Relaxed structures: Fm-3m CoSi2(110) on Im-3m Ta(110)

3 cells of CoSi2(110) on 8 of Ta(110), with [1-1-2] along [001]; the film is strained by +1.3% and +1.3% in the plane and −1.2% along its normal. The learned potential PET-MAD placed the film on the substrate, for up to three pairs of terminations. DFT then relaxed up to 6 Å on each side of the interface, with the rest of the substrate held and the rest of the film rigid, and the same atoms of each slab alone.

The interface (21 Co, 42 Si and 40 Ta atoms), relaxed in r2SCAN+rVV10:
103
Lattice="3.8036 5.3791 0 -7.6072 5.3791 0 0 0 35.84" pbc="T T F"
Ta -0.95 2.687 6.706
Ta -4.754 5.377 6.706
Ta -1.901 5.377 6.706
Ta 0.952 5.377 6.706
Ta -5.705 8.066 6.706
Ta -2.852 8.066 6.706
Ta 0.001 8.066 6.706
Ta -3.803 10.756 6.706
Ta -1.902 1.344 8.911
Ta 0.951 1.344 8.911
Ta -5.705 4.034 8.911
Ta -2.852 4.034 8.911
Ta 0 4.034 8.911
Ta 2.853 4.034 8.911
Ta -3.803 6.723 8.911
Ta -0.951 6.723 8.911
Ta 0 0 11.275
Ta -3.804 2.69 11.275
Ta -0.951 2.69 11.275
Ta 1.902 2.69 11.275
Ta -4.755 5.379 11.275
Ta -1.902 5.379 11.275
Ta 0.951 5.379 11.275
Ta -2.853 8.069 11.275
Ta -1.923 1.363 13.537
Ta -0.023 4.027 13.536
Ta -6.644 6.706 13.537
Ta -4.741 9.42 13.536
Ta -2.871 4.061 13.624
Ta -3.787 6.743 13.599
Ta -0.978 6.704 13.599
Ta -1.893 9.387 13.622
Ta -0.021 0.036 15.822
Ta -0.947 2.647 15.823
Ta 1.91 2.758 15.793
Ta 0.93 5.308 15.797
Ta -4.791 5.442 15.895
Ta 0.014 7.997 15.898
Ta -1.927 5.341 16.04
Ta -2.845 8.103 16.035
Si 0.161 3.676 18.013
Co -4.301 4.027 18.035
Si 2.644 4.382 18.009
Si -2.352 2.806 18.125
Si -6.247 5.243 18.125
Co 0.755 5.975 18.081
Si -3.628 6.267 18.122
Si -1.177 7.172 18.122
Co -5.574 7.455 18.076
Si 0.749 1.748 19.95
Co -1.073 3.177 19.916
Si -0.481 5.402 19.946
Si 2.049 6.304 19.948
Si -4.332 8.03 19.941
Co -3.733 10.255 19.913
Si -3.037 4.476 19.953
Co -2.405 6.718 19.958
Si -1.768 8.958 19.953
Si -2.39 2.692 21.784
Si 0.155 3.599 21.809
Co -4.305 4.027 21.808
Si 2.644 4.455 21.808
Si -6.222 5.361 21.784
Co 0.778 5.838 21.806
Si -3.687 6.262 21.816
Si -1.122 7.172 21.816
Co -5.586 7.595 21.806
Si 0.746 1.779 23.668
Co -1.136 3.131 23.668
Si -3.019 4.482 23.667
Si -0.522 5.365 23.668
Si 2.053 6.275 23.667
Co -2.404 6.717 23.668
Si -4.287 8.068 23.667
Si -1.79 8.951 23.668
Co -3.672 10.303 23.668
Si -2.423 2.675 25.499
Si 0.153 3.585 25.499
Co -4.306 4.025 25.521
Si 2.649 4.468 25.499
Si -6.186 5.378 25.499
Co 0.765 5.818 25.521
Si -3.691 6.261 25.499
Si -1.115 7.171 25.499
Co -5.574 7.611 25.521
Si 0.75 1.78 27.363
Co -1.138 3.128 27.369
Si -3.024 4.48 27.367
Si -0.518 5.366 27.363
Si 2.047 6.273 27.367
Co -2.406 6.714 27.369
Si -4.292 8.066 27.367
Si -1.786 8.952 27.363
Co -3.674 10.3 27.369
Si -2.505 2.651 29.112
Si 0.221 3.613 29.114
Si 2.567 4.444 29.112
Si -6.118 5.406 29.114
Si -3.772 6.237 29.112
Si -1.046 7.199 29.114
Co -4.313 4.027 29.168
Co 0.759 5.821 29.168
Co -5.58 7.614 29.168

The strained slab of Fm-3m CoSi2(110) alone (21 Co and 42 Si atoms), relaxed in r2SCAN+rVV10:
63
Lattice="3.8036 5.3791 0 -7.6072 5.3791 0 0 0 25.6" pbc="T T F"
Co -4.331 4.02 7.223
Co 0.74 5.813 7.223
Co -5.599 7.606 7.223
Si -2.483 2.656 7.308
Si 0.16 3.591 7.308
Si 2.589 4.449 7.308
Si -6.18 5.385 7.308
Si -3.751 6.242 7.308
Si -1.108 7.178 7.308
Si 0.738 1.776 9.072
Co -1.161 3.124 9.082
Si -3.061 4.472 9.071
Si -0.529 5.362 9.072
Si 2.011 6.265 9.071
Co -2.429 6.71 9.082
Si -4.329 8.058 9.071
Si -1.797 8.948 9.072
Co -3.697 10.296 9.082
Si -2.443 2.668 10.943
Si 0.122 3.58 10.942
Co -4.33 4.02 10.938
Si 2.629 4.461 10.943
Si -6.218 5.373 10.942
Co 0.741 5.813 10.938
Si -3.711 6.254 10.943
Si -1.146 7.166 10.942
Co -5.598 7.606 10.938
Si 0.722 1.772 12.801
Co -1.16 3.124 12.801
Si -3.042 4.475 12.801
Si -0.546 5.358 12.801
Si 2.029 6.268 12.801
Co -2.428 6.71 12.801
Si -4.31 8.061 12.801
Si -1.814 8.944 12.801
Co -3.696 10.296 12.801
Si -2.447 2.668 14.633
Si 0.129 3.579 14.633
Si 2.625 4.461 14.633
Si -6.21 5.372 14.633
Si -3.715 6.254 14.633
Si -1.139 7.164 14.633
Co -4.33 4.018 14.654
Co 0.742 5.811 14.654
Co -5.598 7.604 14.654
Si 0.726 1.773 16.496
Co -1.162 3.122 16.503
Si -3.048 4.473 16.5
Si -0.542 5.359 16.496
Si 2.024 6.266 16.5
Co -2.43 6.708 16.503
Si -4.316 8.059 16.5
Si -1.81 8.945 16.496
Co -3.698 10.294 16.503
Si -2.528 2.644 18.245
Si 0.198 3.606 18.248
Si 2.543 4.437 18.245
Si -6.142 5.399 18.248
Si -3.796 6.23 18.245
Si -1.07 7.192 18.248
Co -4.336 4.021 18.301
Co 0.735 5.814 18.301
Co -5.604 7.607 18.301
